Relaxed crystal structures

LiSn3 (I4/mmm), relaxed in r2SCAN:
{"group": "I4/mmm", "cell": {"a": 4.553, "c": 9.497}, "sites": [["Li", "2a", 0, 0, 0], ["Sn", "2b", 0, 0, 0.5], ["Sn", "4d", 0, 0.5, 0.25]]}

LiNi3Sn2 (P6/mmm), relaxed in r2SCAN:
{"group": "P6/mmm", "cell": {"a": 5.211, "c": 4.162}, "sites": [["Li", "1a", 0, 0, 0], ["Ni", "3f", 0.5, 0, 0], ["Sn", "2d", "1/3", "2/3", 0.5]]}

LiPd3Sn2 (P6/mmm), relaxed in r2SCAN:
{"group": "P6/mmm", "cell": {"a": 5.607, "c": 4.353}, "sites": [["Li", "1a", 0, 0, 0], ["Pd", "3f", 0.5, 0, 0], ["Sn", "2d", "1/3", "2/3", 0.5]]}

LiPt3Sn2 (P6/mmm), relaxed in r2SCAN:
{"group": "P6/mmm", "cell": {"a": 5.588, "c": 4.398}, "sites": [["Li", "1a", 0, 0, 0], ["Pt", "3f", 0.5, 0, 0], ["Sn", "2d", "1/3", "2/3", 0.5]]}

LiNiPt2Sn2 (Cmmm), relaxed in r2SCAN:
{"group": "Cmmm", "cell": {"a": 5.597, "b": 9.214, "c": 4.333}, "sites": [["Li", "2a", 0, 0, 0], ["Ni", "2b", 0.5, 0, 0], ["Pt", "4e", 0.25, 0.25, 0], ["Sn", "4j", 0, 0.3387, 0.5]]}

LiPt3Sn2 (P-3m1), relaxed in r2SCAN:
{"group": "P-3m1", "cell": {"a": 4.568, "c": 5.616}, "sites": [["Li", "1a", 0, 0, 0], ["Pt", "1b", 0, 0, 0.5], ["Pt", "2d", "1/3", "2/3", 0.2565], ["Sn", "2d", "1/3", "2/3", 0.7542]]}

LiPt3Sn2 (R-3m), relaxed in r2SCAN:
{"group": "R-3m", "cell": {"a": 4.132, "c": 21.566}, "sites": [["Li", "3a", 0, 0, 0], ["Pt", "3b", 0, 0, 0.5], ["Pt", "6c", 0, 0, 0.3717], ["Sn", "6c", 0, 0, 0.2352]]}
